Relaxed point defects in TiMgCu2O4 (C2/c)

Each is one defect in a periodic cell, named by the atoms that it adds and removes. Nearby atoms may have rearranged, and its site needn't be the most stable one. Unless it was free, the lattice is the bulk crystal's, which may come from another functional.

Ti in place of one O atom (Cu20Mg10O39Ti11, charge -2), loosely relaxed in r2SCAN:
80
Lattice="-7.4802 -3.0391 4.9944 2.9054 -3.0391 9.9835 -5.9553 9.1173 0.0017" pbc="T T T"
Cu -3.325 2.305 1.205
Mg -6.38 6.807 1.216
Cu -3.333 5.282 1.319
O -1.564 2.245 1.735
O -1.652 -0.695 1.789
O -5.854 3.764 3.162
O -5.9 6.871 3.199
O -5.832 0.826 3.255
Ti -1.124 -0.813 3.728
Ti -7.061 2.253 3.713
Mg -1.214 2.295 3.711
Cu -4.071 3.918 3.664
Mg -7.153 5.301 3.702
Cu -4.128 6.716 3.717
Cu -4.087 0.772 3.839
Cu -10.135 6.843 3.765
O -8.294 0.825 4.193
O -2.301 3.92 4.184
O -8.373 6.89 4.194
O -8.363 3.71 4.276
O -2.309 0.728 4.366
O -0.674 -0.831 5.616
O -6.614 -0.844 5.723
O -6.581 2.342 5.653
O -12.63 5.346 5.658
O -6.673 5.252 5.683
Mg -7.858 0.748 6.142
Cu -10.861 5.248 6.143
Cu -4.912 5.399 6.117
Mg -1.957 -2.31 6.206
Cu -4.836 2.146 6.247
Mg -2.093 3.812 6.208
Ti -7.832 -2.244 6.254
Cu 1.063 -0.83 6.258
Cu -4.861 -0.658 6.252
Ti -1.671 0.789 6.319
Ti -7.835 3.833 6.254
O -3.051 2.161 6.715
O -9.132 5.249 6.694
O -3.087 -0.67 6.788
O -9.002 2.26 6.818
O -3.2 5.387 6.782
O -7.391 3.865 8.104
O -7.401 -2.331 8.17
O -1.474 -2.206 8.227
Cu -5.84 0.717 8.179
O -1.468 0.719 8.288
Ti -2.73 -0.797 8.719
Cu 0.324 0.709 8.71
Mg -2.713 2.28 8.732
Ti -2.774 5.245 8.712
Mg -8.684 5.349 8.691
Cu 0.263 -2.204 8.775
Cu -5.71 -1.969 8.835
Ti -8.406 2.283 8.787
Cu -5.743 3.087 8.909
O -3.922 -2.189 9.234
O -3.977 3.866 9.181
O 2.015 -2.321 9.31
O -3.955 0.673 9.326
O -9.849 3.733 9.309
Ti -6.751 0.885 10.383
O -2.221 -3.85 10.695
O -2.186 -0.727 10.676
O -8.058 -0.52 10.674
O -2.212 2.217 10.751
O -8.103 2.294 10.843
Cu -0.484 -3.658 11.206
Mg -3.429 -2.295 11.234
Ti -3.422 0.779 11.176
Ti -9.392 3.842 11.204
Cu -6.45 -1.467 11.503
Cu -6.407 3.071 11.523
O -4.764 2.131 11.647
O -4.634 -3.889 11.733
O -4.683 -0.72 11.785
O -8.982 0.84 13.236
O -8.971 3.725 13.196
Mg -4.184 -3.803 13.708
Cu -7.226 0.751 13.756

Ti in place of one O atom (Cu20Mg10O39Ti11, charge +3, atomic moments summing to 0.9 μB), loosely relaxed in r2SCAN:
80
Lattice="-7.4802 -3.0391 4.9944 2.9054 -3.0391 9.9835 -5.9553 9.1173 0.0017" pbc="T T T"
Mg -6.307 6.864 1.228
Cu -3.337 2.235 1.255
O -1.571 -0.625 1.848
O -1.561 2.193 1.784
O -5.877 0.84 3.232
O -5.829 3.764 3.176
O -5.892 6.92 3.258
Ti -1.213 -0.895 3.72
Cu -4.085 0.771 3.697
Ti -7.082 2.23 3.745
Mg -7.097 5.314 3.741
Cu -10.135 6.956 3.708
Cu -4.086 3.79 3.762
Cu -4.149 6.87 3.792
O -8.35 0.887 4.225
O -2.299 0.711 4.291
O -8.32 3.763 4.322
O -2.323 3.835 4.266
O -8.365 6.907 4.259
O -12.592 5.407 5.605
O -6.662 -0.816 5.664
O -0.576 -0.702 5.676
O -6.619 2.357 5.667
O -6.62 5.257 5.757
Ti -7.905 -2.171 6.08
Cu -4.927 -0.811 6.201
Mg -7.83 0.766 6.22
Cu -10.831 2.276 6.205
Cu -4.862 2.316 6.18
Ti -7.838 3.885 6.246
Cu -4.845 5.011 6.187
Cu -10.858 5.373 6.199
Mg -1.933 -2.302 6.264
Ti -2.04 0.771 6.263
Cu 1.033 -1.824 6.542
O -3.106 2.234 6.696
O -9.112 5.235 6.71
O -3.171 -0.706 6.762
O -9.096 2.322 6.779
O -3.114 5.363 6.755
O -1.454 0.687 8.115
O -7.394 0.869 8.244
O -7.428 3.745 8.171
Cu -5.881 -2.278 8.263
O -1.525 -2.213 8.265
Ti -8.681 2.205 8.628
Cu 0.268 0.818 8.747
Mg -2.665 2.283 8.728
Cu -5.667 3.802 8.703
Ti -2.668 5.234 8.696
Mg -8.716 5.338 8.725
Cu 0.198 -2.324 8.832
Ti -2.775 -0.839 8.774
Mg -8.559 -0.74 8.759
Cu -5.653 0.769 8.777
O 1.996 -2.32 9.225
O -4.045 -2.159 9.177
O -3.904 3.897 9.184
O -3.897 0.723 9.309
O -9.875 3.722 9.327
O -2.19 -0.7 10.641
Ti -6.478 -2.526 10.706
O -2.19 2.245 10.711
O -8.107 2.342 10.668
O -2.26 -3.836 10.751
O -7.974 -0.997 10.762
Mg -3.436 -2.241 11.22
Mg -9.336 0.725 11.221
Cu -6.348 2.357 11.191
Ti -9.224 3.749 11.17
Cu -0.482 -3.688 11.31
Ti -3.37 0.859 11.251
Cu -6.435 -0.137 11.502
O -5.022 -3.537 11.58
O -4.617 2.253 11.716
O -4.651 -0.63 11.807
O -9 3.828 13.092
O -8.906 0.844 13.216
Mg -4.285 -3.727 13.619
Cu -7.173 0.783 13.788

Ti in place of one O atom (Cu20Mg10O39Ti11, charge +5, atomic moments summing to 0.6 μB), loosely relaxed in r2SCAN:
80
Lattice="-7.4802 -3.0391 4.9944 2.9054 -3.0391 9.9835 -5.9553 9.1173 0.0017" pbc="T T T"
Ti -0.534 0.84 1.026
Cu -3.365 5.281 1.2
Mg -6.375 6.868 1.219
Cu -3.299 2.332 1.276
O -1.597 -0.632 1.848
O -1.546 2.194 1.836
O -5.887 3.704 3.13
O -5.8 0.827 3.339
O -5.973 6.919 3.253
Cu -10.199 6.862 3.647
Cu -4.119 3.695 3.715
Mg -7.125 5.25 3.739
Cu -4.218 6.957 3.74
Ti -1.385 -0.999 3.763
Cu -4.004 0.811 3.792
Ti -7.026 2.211 3.875
O -8.479 6.772 4.229
O -2.207 0.711 4.306
O -8.299 0.863 4.254
O -8.352 3.681 4.318
O -2.359 3.824 4.26
O -12.661 5.412 5.604
O -6.665 -0.884 5.737
O -0.775 -0.919 5.652
O -6.564 2.336 5.708
O -6.723 5.22 5.763
Cu -4.745 2.265 6.128
Mg -2.063 3.909 6.221
Cu -10.923 5.281 6.159
Mg -2.052 -2.359 6.274
Cu 0.911 -1.301 6.32
Cu -4.921 -0.758 6.253
Mg -7.803 0.736 6.287
Ti -1.743 0.712 6.265
Ti -7.922 3.857 6.265
Cu -4.986 5.29 6.286
O -2.941 2.157 6.603
O -9.2 5.195 6.742
O -3.157 -0.657 6.798
O -9.113 2.283 6.793
O -3.234 5.449 6.781
Cu -5.687 -2.416 8.053
O -1.408 0.661 8.186
O -7.459 3.731 8.169
O -1.622 -2.237 8.298
O -7.404 0.865 8.308
Cu 0.157 -2.314 8.746
Ti -2.713 -0.75 8.712
Ti -8.701 2.213 8.668
Mg -2.686 2.299 8.67
Cu -5.698 3.818 8.695
Mg -8.733 5.297 8.744
Ti -2.694 5.255 8.691
Mg -8.561 -0.721 8.792
Cu -5.656 0.832 8.78
O 1.945 -2.274 9.198
O -3.931 3.901 9.153
O -4.15 -2.126 9.342
O -3.906 0.733 9.293
O -9.954 3.747 9.304
Ti -5.616 -2.098 10.616
O -7.538 -1.32 10.649
O -2.137 -0.624 10.62
O -2.222 -3.887 10.724
O -2.218 2.265 10.698
O -8.212 2.388 10.674
Ti -3.363 0.894 11.205
Cu -6.429 2.401 11.179
Ti -9.373 3.819 11.166
Cu -0.456 -3.781 11.259
Mg -3.007 -2.221 11.372
O -4.84 -3.605 11.578
Cu -6.54 0.037 11.626
O -4.694 -0.825 11.694
O -4.685 2.195 11.687
O -9.046 3.824 13.085
O -8.941 0.87 13.184
Mg -4.229 -3.733 13.674
Cu -7.171 -2.258 13.833
Cu -7.221 0.787 13.819

Ti in place of one O atom (Cu20Mg10O39Ti11, charge -1, atomic moments summing to 0.9 μB), loosely relaxed in r2SCAN:
80
Lattice="-7.4802 -3.0391 4.9944 2.9054 -3.0391 9.9835 -5.9553 9.1173 0.0017" pbc="T T T"
Cu -3.328 2.286 1.233
Mg -6.369 6.813 1.216
Cu -3.339 5.293 1.336
O -1.567 2.249 1.743
O -1.634 -0.695 1.807
O -5.853 3.751 3.17
O -5.891 6.869 3.211
O -5.848 0.825 3.254
Ti -1.107 -0.826 3.738
Ti -7.047 2.254 3.731
Mg -1.181 2.268 3.723
Cu -4.056 3.883 3.673
Mg -7.146 5.298 3.707
Cu -4.12 6.719 3.718
Cu -4.099 0.778 3.8
Cu -10.132 6.858 3.789
O -8.311 0.827 4.179
O -2.278 3.89 4.209
O -8.353 6.916 4.205
O -2.331 0.714 4.333
O -8.368 3.716 4.271
O -0.629 -0.758 5.634
O -6.621 2.346 5.637
O -12.632 5.354 5.645
O -6.648 -0.843 5.704
O -6.668 5.251 5.693
Mg -7.879 0.749 6.139
Cu -10.865 5.273 6.144
Cu -4.906 5.368 6.133
Mg -1.93 -2.29 6.219
Ti -7.837 -2.236 6.227
Cu 1.106 -0.865 6.201
Mg -2.067 3.793 6.225
Cu -4.914 -0.659 6.284
Ti -1.85 0.783 6.282
Cu -4.902 2.149 6.279
Ti -7.863 3.854 6.253
O -3.124 2.2 6.718
O -9.133 5.267 6.69
O -3.133 -0.685 6.783
O -9.015 2.261 6.827
O -3.186 5.386 6.772
O -7.401 -2.342 8.137
O -7.399 3.857 8.104
O -1.482 -2.193 8.225
Cu -5.834 0.723 8.214
O -1.45 0.722 8.224
Cu -5.683 -1.971 8.724
Ti -2.739 -0.801 8.723
Mg -2.705 2.285 8.729
Ti -2.781 5.237 8.702
Mg -8.68 5.351 8.693
Cu 0.255 -2.21 8.766
Cu 0.303 0.729 8.75
Ti -8.44 2.292 8.789
Cu -5.745 3.103 8.885
O -3.924 -2.189 9.232
O -3.975 3.863 9.188
O 2.004 -2.333 9.295
O -3.939 0.679 9.326
O -9.847 3.734 9.309
Ti -6.71 0.873 10.453
O -2.199 -3.854 10.697
O -2.175 -0.721 10.664
O -7.999 -0.64 10.724
O -2.206 2.213 10.751
O -8.075 2.276 10.853
Cu -0.468 -3.641 11.224
Mg -3.411 -2.299 11.231
Ti -3.41 0.785 11.177
Ti -9.349 3.824 11.205
Cu -6.407 -1.428 11.513
Cu -6.395 3.091 11.545
O -4.753 2.141 11.648
O -4.635 -3.87 11.712
O -4.663 -0.724 11.778
O -8.981 0.834 13.232
O -8.965 3.728 13.192
Mg -4.202 -3.806 13.687
Cu -7.228 0.762 13.756

Ti in place of one Cu atom (Cu19Mg10O40Ti11, charge +3), loosely relaxed in r2SCAN:
80
Lattice="-7.4802 -3.0391 4.9944 2.9054 -3.0391 9.9835 -5.9553 9.1173 0.0017" pbc="T T T"
Cu -3.333 2.23 1.233
Cu -3.355 5.303 1.209
Mg -6.308 6.853 1.237
O -1.583 -0.668 1.828
O -1.562 2.177 1.753
O -5.853 3.734 3.142
O -5.859 0.835 3.263
O -5.872 6.937 3.276
Ti -1.276 -0.88 3.708
Cu -4.099 0.762 3.741
Cu -4.104 3.763 3.709
Mg -7.076 5.297 3.749
Cu -10.106 6.861 3.731
Ti -7.076 2.22 3.772
Cu -4.145 6.853 3.799
O -8.31 0.838 4.222
O -2.358 3.864 4.226
O -8.349 6.876 4.24
O -2.326 0.716 4.271
O -8.319 3.737 4.306
O -0.642 -0.704 5.629
O -12.583 5.391 5.641
O -6.61 -0.828 5.732
O -6.619 2.342 5.665
O -6.64 5.255 5.757
Ti -7.824 -2.192 6.147
Cu -4.838 -0.678 6.142
Cu -10.818 5.279 6.117
Mg -7.844 0.758 6.237
Ti -1.975 0.828 6.188
Cu -4.865 2.272 6.207
Ti -7.863 3.872 6.239
Mg -1.92 -2.296 6.253
Cu -4.896 5.318 6.282
Cu 0.989 -0.972 6.447
O -3.105 2.226 6.708
O -9.101 5.243 6.713
O -3.115 -0.677 6.789
O -9.101 2.328 6.796
O -3.14 5.398 6.795
O -7.154 -2.326 8.244
O -1.418 0.706 8.156
O -7.408 3.742 8.156
O -1.516 -2.217 8.27
O -7.388 0.854 8.251
Mg -8.583 -0.731 8.727
Ti -2.565 -0.704 8.724
Cu -5.636 0.85 8.747
Ti -8.646 2.214 8.687
Mg -2.672 2.31 8.725
Cu -5.661 3.799 8.722
Ti -2.679 5.238 8.692
Mg -8.649 5.305 8.712
Cu 0.249 -2.292 8.798
O -4.143 -2.23 9.196
O -3.901 3.887 9.21
O 2.032 -2.307 9.296
O -3.892 0.69 9.281
O -9.882 3.761 9.302
Ti -5.855 -2.692 9.446
O -2.191 -0.721 10.619
O -8.153 2.367 10.646
O -2.212 -3.836 10.714
O -8.122 -0.86 10.742
O -2.21 2.202 10.724
Cu -0.449 -3.745 11.247
Mg -9.361 0.775 11.215
Ti -3.454 0.852 11.229
Cu -6.393 2.329 11.179
Ti -9.309 3.849 11.232
Mg -3.362 -2.259 11.272
Cu -6.398 -0.782 11.264
O -4.68 -3.828 11.637
O -4.65 2.232 11.716
O -4.658 -0.712 11.779
O -8.942 3.777 13.137
O -8.915 0.846 13.227
Mg -4.201 -3.771 13.688
Cu -7.159 -2.284 13.747
Cu -7.173 0.78 13.771

Ti in place of one Cu atom (Cu19Mg10O40Ti11, charge +2, atomic moments summing to 0.9 μB), loosely relaxed in r2SCAN:
80
Lattice="-7.4802 -3.0391 4.9944 2.9054 -3.0391 9.9835 -5.9553 9.1173 0.0017" pbc="T T T"
Cu -3.343 2.248 1.235
Cu -3.365 5.313 1.244
Mg -6.31 6.853 1.248
O -1.576 2.188 1.743
O -1.594 -0.681 1.82
O -5.86 3.743 3.154
O -5.872 0.836 3.258
O -5.872 6.949 3.28
Ti -1.285 -0.855 3.71
Cu -4.118 0.756 3.75
Cu -4.113 3.788 3.712
Cu -4.127 6.741 3.735
Cu -10.1 6.854 3.725
Ti -7.092 2.225 3.755
Mg -7.079 5.309 3.752
O -8.317 0.836 4.225
O -2.364 3.868 4.226
O -8.348 6.876 4.244
O -2.354 0.714 4.283
O -8.324 3.744 4.311
O -0.664 -0.698 5.633
O -6.617 -0.821 5.739
O -6.627 2.342 5.665
O -12.577 5.39 5.657
O -6.637 5.256 5.757
Ti -7.824 -2.19 6.184
Cu -4.845 -0.692 6.157
Mg -7.856 0.765 6.234
Ti -1.946 0.844 6.213
Cu -4.882 2.274 6.227
Ti -7.854 3.87 6.235
Cu -10.825 5.291 6.191
Mg -1.908 -2.283 6.25
Cu -4.891 5.311 6.275
Cu 1.001 -0.836 6.392
O -3.122 2.223 6.723
O -9.084 5.248 6.726
O -3.124 -0.685 6.801
O -9.101 2.336 6.803
O -3.138 5.393 6.802
O -7.272 -2.325 8.198
O -1.429 0.705 8.16
O -7.393 0.849 8.249
O -7.394 3.736 8.156
O -1.471 -2.202 8.26
Mg -8.59 -0.74 8.734
Ti -2.597 -0.743 8.728
Ti -8.641 2.211 8.701
Mg -2.662 2.302 8.738
Cu -5.648 3.786 8.722
Ti -2.686 5.246 8.708
Mg -8.596 5.308 8.724
Cu 0.287 -2.281 8.775
Cu -5.64 0.856 8.754
Ti -5.747 -2.821 9.155
O -3.998 -2.224 9.199
O -3.894 3.882 9.223
O 2.05 -2.315 9.305
O -3.895 0.699 9.292
O -9.873 3.764 9.296
O -2.193 -0.709 10.629
O -2.206 -3.846 10.727
O -2.213 2.206 10.74
O -8.159 2.363 10.651
O -8.155 -0.841 10.751
Mg -9.373 0.772 11.224
Ti -3.467 0.846 11.228
Cu -6.401 2.318 11.195
Ti -9.33 3.858 11.236
Cu -0.45 -3.773 11.252
Mg -3.383 -2.259 11.256
Cu -6.408 -0.782 11.262
O -4.674 -3.839 11.652
O -4.653 2.238 11.725
O -4.656 -0.695 11.794
O -8.937 3.773 13.14
O -8.922 0.849 13.237
Mg -4.203 -3.775 13.698
Cu -7.162 -2.278 13.722
Cu -7.173 0.779 13.757

Ti in place of one Mg atom (Cu20Mg9O40Ti11, charge +2), loosely relaxed in r2SCAN:
80
Lattice="-7.4802 -3.0391 4.9944 2.9054 -3.0391 9.9835 -5.9553 9.1173 0.0017" pbc="T T T"
Cu -3.352 2.316 1.21
Cu -3.354 5.277 1.24
Ti -0.387 0.722 1.25
Mg -6.342 6.827 1.251
O -1.578 2.295 1.705
O -1.622 -0.674 1.806
O -5.862 3.722 3.187
O -5.883 6.918 3.247
O -5.892 0.821 3.267
Ti -7.062 2.257 3.682
Cu -4.101 3.779 3.715
Mg -7.1 5.321 3.735
Cu -10.067 6.841 3.723
Cu -4.128 6.847 3.738
Ti -1.141 -0.828 3.779
Cu -4.138 0.743 3.785
Mg -1.149 2.264 3.759
O -2.347 3.863 4.22
O -8.317 6.907 4.233
O -2.378 0.697 4.313
O -8.329 0.817 4.325
O -8.315 3.713 4.329
O -0.672 -0.704 5.666
O -6.64 2.254 5.705
O -6.629 5.229 5.745
O -12.583 5.404 5.679
O -6.66 -0.75 5.78
Mg -1.905 -2.28 6.242
Ti -7.847 0.743 6.245
Ti -1.908 0.831 6.25
Cu -4.875 2.234 6.242
Ti -7.851 3.894 6.242
Cu -10.834 5.319 6.229
Cu -4.877 5.301 6.248
Cu -4.887 -0.719 6.278
O -3.12 2.217 6.731
O -9.081 5.225 6.728
O -3.132 -0.704 6.812
O -9.07 2.254 6.777
O -3.128 5.371 6.804
O -7.396 -2.318 8.144
O -1.437 -2.219 8.245
O -1.433 0.701 8.163
O -7.391 0.812 8.159
O -7.398 3.711 8.154
Cu -5.645 -2.256 8.708
Ti -2.658 -0.84 8.728
Cu -5.637 0.753 8.717
Mg -2.663 2.282 8.733
Cu -5.645 3.772 8.713
Ti -2.687 5.238 8.706
Mg -8.615 5.321 8.739
Cu 0.315 -2.26 8.759
Cu 0.305 0.766 8.753
Ti -8.669 2.26 8.793
O -3.89 -2.21 9.214
O -3.894 3.874 9.231
O 2.065 -2.319 9.32
O -3.9 0.701 9.31
O -9.857 3.727 9.29
O -8.141 2.324 10.644
O -2.214 -3.88 10.738
O -8.16 -0.832 10.741
O -2.205 -0.706 10.663
O -2.208 2.211 10.746
Cu -6.407 -3.796 11.218
Cu -0.467 -3.8 11.245
Mg -3.426 -2.286 11.22
Cu -6.412 -0.775 11.248
Mg -9.373 0.748 11.24
Ti -3.422 0.834 11.194
Cu -6.396 2.269 11.213
Ti -9.382 3.879 11.265
O -4.655 -3.871 11.718
O -4.648 2.194 11.721
O -4.671 -0.722 11.819
O -8.915 3.743 13.158
O -8.919 0.842 13.259
Mg -4.192 -3.807 13.72
Cu -7.167 0.736 13.766

Ti in place of one Mg atom (Cu20Mg9O40Ti11, charge +1, atomic moments summing to 0.9 μB), loosely relaxed in r2SCAN:
80
Lattice="-7.4802 -3.0391 4.9944 2.9054 -3.0391 9.9835 -5.9553 9.1173 0.0017" pbc="T T T"
Ti -0.382 0.739 1.247
Cu -3.341 2.318 1.205
Cu -3.361 5.285 1.233
Mg -6.339 6.821 1.249
O -1.575 2.272 1.722
O -1.618 -0.688 1.812
O -5.856 3.736 3.183
O -5.881 6.911 3.247
O -5.881 0.808 3.267
Ti -7.052 2.235 3.727
Cu -4.104 3.791 3.725
Mg -7.103 5.321 3.735
Cu -10.068 6.841 3.717
Cu -4.125 6.844 3.738
Ti -1.132 -0.827 3.771
Cu -4.132 0.742 3.79
O -2.349 3.853 4.225
O -8.319 6.91 4.231
O -2.374 0.701 4.314
O -8.345 0.818 4.279
O -8.314 3.72 4.323
O -0.674 -0.706 5.669
O -6.63 2.295 5.729
O -6.636 5.248 5.742
O -12.585 5.39 5.672
O -6.661 -0.77 5.76
Mg -1.914 -2.274 6.239
Ti -7.85 0.748 6.232
Ti -1.912 0.829 6.245
Ti -7.854 3.897 6.241
Cu -10.838 5.313 6.228
Cu -4.895 -0.715 6.273
Cu -4.872 2.263 6.267
Cu -4.883 5.305 6.251
O -3.114 2.22 6.736
O -9.086 5.241 6.732
O -3.14 -0.701 6.812
O -9.079 2.287 6.76
O -3.132 5.366 6.799
O -7.395 -2.331 8.163
O -1.443 -2.216 8.242
O -1.441 0.7 8.16
O -7.377 0.823 8.199
O -7.403 3.726 8.161
Cu -5.644 -2.264 8.719
Cu 0.309 -2.276 8.748
Ti -2.66 -0.835 8.736
Cu -5.628 0.764 8.737
Cu 0.296 0.764 8.727
Mg -2.658 2.28 8.743
Cu -5.648 3.78 8.714
Ti -2.694 5.241 8.703
Mg -8.622 5.322 8.738
Mg -8.614 -0.77 8.755
Ti -8.665 2.238 8.756
O -3.89 -2.209 9.22
O -3.895 3.864 9.23
O 2.061 -2.334 9.302
O -3.891 0.698 9.311
O -9.857 3.731 9.295
O -8.15 2.326 10.649
O -2.21 -3.876 10.733
O -8.156 -0.836 10.746
O -2.196 -0.709 10.663
O -2.214 2.204 10.748
Cu -6.405 -3.795 11.217
Cu -0.458 -3.809 11.236
Mg -3.428 -2.288 11.229
Mg -9.364 0.751 11.239
Ti -3.439 0.817 11.22
Cu -6.402 2.265 11.207
Ti -9.369 3.867 11.249
Cu -6.405 -0.787 11.255
O -4.651 -3.877 11.713
O -4.654 2.198 11.723
O -4.658 -0.718 11.813
O -8.915 3.739 13.158
O -8.92 0.84 13.257
Mg -4.201 -3.811 13.706
Cu -7.167 0.744 13.763

Mg in place of one Ti atom (Cu40Mg21O80Ti19, charge -2), loosely relaxed in r2SCAN:
160
Lattice="10.3856 6.0782 4.9892 -1.5249 12.1563 4.9926 -9.0052 -3.0391 9.987" pbc="T T T"
Mg -0.38 0.815 1.249
O 6.042 3.744 3.175
O 0.087 6.788 3.173
O 0.067 0.674 3.289
O 0.086 3.895 3.287
Mg -1.162 2.266 3.705
Ti -1.15 5.242 3.736
Mg 4.818 5.324 3.745
Cu 1.836 6.847 3.724
Mg -1.128 8.377 3.738
Cu 1.841 3.792 3.759
O 3.589 6.908 4.232
O 3.591 3.745 4.311
O -2.374 3.886 4.254
O -2.4 0.692 4.35
O -0.645 11.392 5.628
O 5.273 5.256 5.745
O -0.682 5.382 5.677
O 5.276 8.419 5.667
O -0.685 2.219 5.754
O -0.679 8.28 5.758
Ti -1.88 0.815 6.224
Cu 1.073 2.278 6.247
Mg -1.906 3.793 6.245
Ti 4.059 3.87 6.241
Cu 1.072 5.323 6.22
Mg 4.05 6.838 6.237
Ti -1.904 6.913 6.237
Cu 7.032 8.403 6.24
Mg -1.905 9.888 6.242
Ti 4.049 9.948 6.237
Cu 1.084 11.375 6.202
Cu -4.892 -0.765 6.258
Cu 7.022 5.297 6.275
Cu 1.072 8.366 6.259
O -3.123 2.206 6.744
O 2.827 5.25 6.725
O -3.134 8.278 6.732
O 2.832 11.331 6.732
O -3.137 5.372 6.822
O 2.823 8.417 6.81
O 8.744 8.371 6.773
O -3.162 11.392 6.856
O -1.442 0.701 8.186
O 4.531 3.745 8.155
O -1.444 6.781 8.177
O 4.503 6.908 8.239
O 4.515 9.821 8.163
O 4.511 12.987 8.248
O -1.439 3.871 8.256
O -1.44 9.921 8.254
Mg -2.665 2.281 8.737
Cu -5.64 3.803 8.721
Ti -2.662 5.254 8.739
Mg 3.288 5.318 8.738
Cu 0.307 6.849 8.727
Ti 3.291 8.292 8.736
Mg -2.681 8.376 8.743
Cu 6.268 9.875 8.712
Ti -2.633 11.366 8.678
Mg 3.286 11.401 8.736
Ti 3.277 14.368 8.726
Cu 6.271 15.945 8.705
Cu -5.645 0.759 8.764
Cu 0.315 3.799 8.754
Cu -5.645 6.845 8.757
Cu 6.25 6.822 8.759
Cu 0.308 9.86 8.764
Cu 0.291 12.929 8.772
Cu 6.266 12.916 8.752
O -3.889 3.87 9.234
O 2.063 6.914 9.222
O 2.063 12.989 9.224
O 8.018 16.003 9.218
O -3.895 0.703 9.32
O 2.07 3.741 9.287
O -3.898 6.777 9.318
O 2.063 9.823 9.303
O -3.881 9.939 9.256
O 8.015 12.871 9.31
O -8.125 -0.745 10.7
O -8.155 2.347 10.661
O 3.745 5.249 10.73
O -2.199 5.377 10.67
O 3.763 8.418 10.655
O 3.75 11.333 10.737
O -2.214 11.455 10.704
O 3.754 14.497 10.655
O -2.206 2.211 10.752
O -2.201 8.276 10.759
Cu -6.414 -0.717 11.23
Ti -3.43 0.826 11.237
Cu -6.406 2.271 11.221
Cu -0.446 2.279 11.246
Mg -3.428 3.8 11.237
Cu -0.449 5.323 11.23
Mg 2.531 6.834 11.23
Ti -3.433 6.911 11.238
Cu -6.397 8.375 11.215
Cu -0.446 8.359 11.249
Cu 5.513 8.352 11.219
Mg -3.431 9.887 11.224
Ti 2.524 9.946 11.234
Cu -0.456 11.401 11.223
Cu 5.502 11.393 11.247
Mg 2.528 12.919 11.231
Cu 5.503 14.446 11.213
Ti 2.504 3.857 11.252
Cu -6.41 5.325 11.258
O -4.65 2.214 11.728
O 1.309 5.263 11.72
O -4.65 8.29 11.733
O 1.304 11.332 11.716
O -4.659 5.376 11.809
O 1.307 8.427 11.793
O -4.674 11.457 11.829
O 1.301 14.5 11.794
O 3.023 3.735 13.125
O 2.998 9.835 13.147
O -2.967 3.873 13.244
O -2.972 6.781 13.167
O -8.929 6.906 13.219
O 2.998 6.926 13.218
O -2.966 9.942 13.244
O 2.991 12.989 13.23
Cu -1.195 3.814 13.699
Ti -4.188 5.251 13.737
Cu -7.185 6.848 13.743
Cu -1.22 6.837 13.711
Ti 1.773 8.281 13.739
Mg -4.193 8.364 13.733
Cu -7.151 9.871 13.706
Cu -1.212 9.88 13.748
Ti -4.183 11.332 13.727
Mg 1.766 11.404 13.729
Cu -1.211 12.921 13.715
Ti 1.764 14.373 13.733
Cu 4.759 15.966 13.719
Mg 1.784 5.307 13.768
O 0.556 3.717 14.186
O 0.535 6.937 14.184
O -5.405 9.946 14.231
O 0.544 12.988 14.214
O -5.429 6.784 14.304
O 0.54 9.83 14.294
O 2.247 14.502 15.631
O -3.732 8.288 15.74
O 2.227 11.331 15.731
O -3.726 11.457 15.666
Mg 1.001 6.776 16.225
Cu -1.975 8.343 16.246
Mg -4.955 9.88 16.229
Ti 1.004 9.942 16.225
Cu -1.973 11.404 16.208
Mg 1.01 12.927 16.237
O -0.221 11.325 16.7
O -0.223 8.426 16.794
O -6.186 11.457 16.8
O -0.212 14.497 16.756
Ti 0.207 14.408 18.783
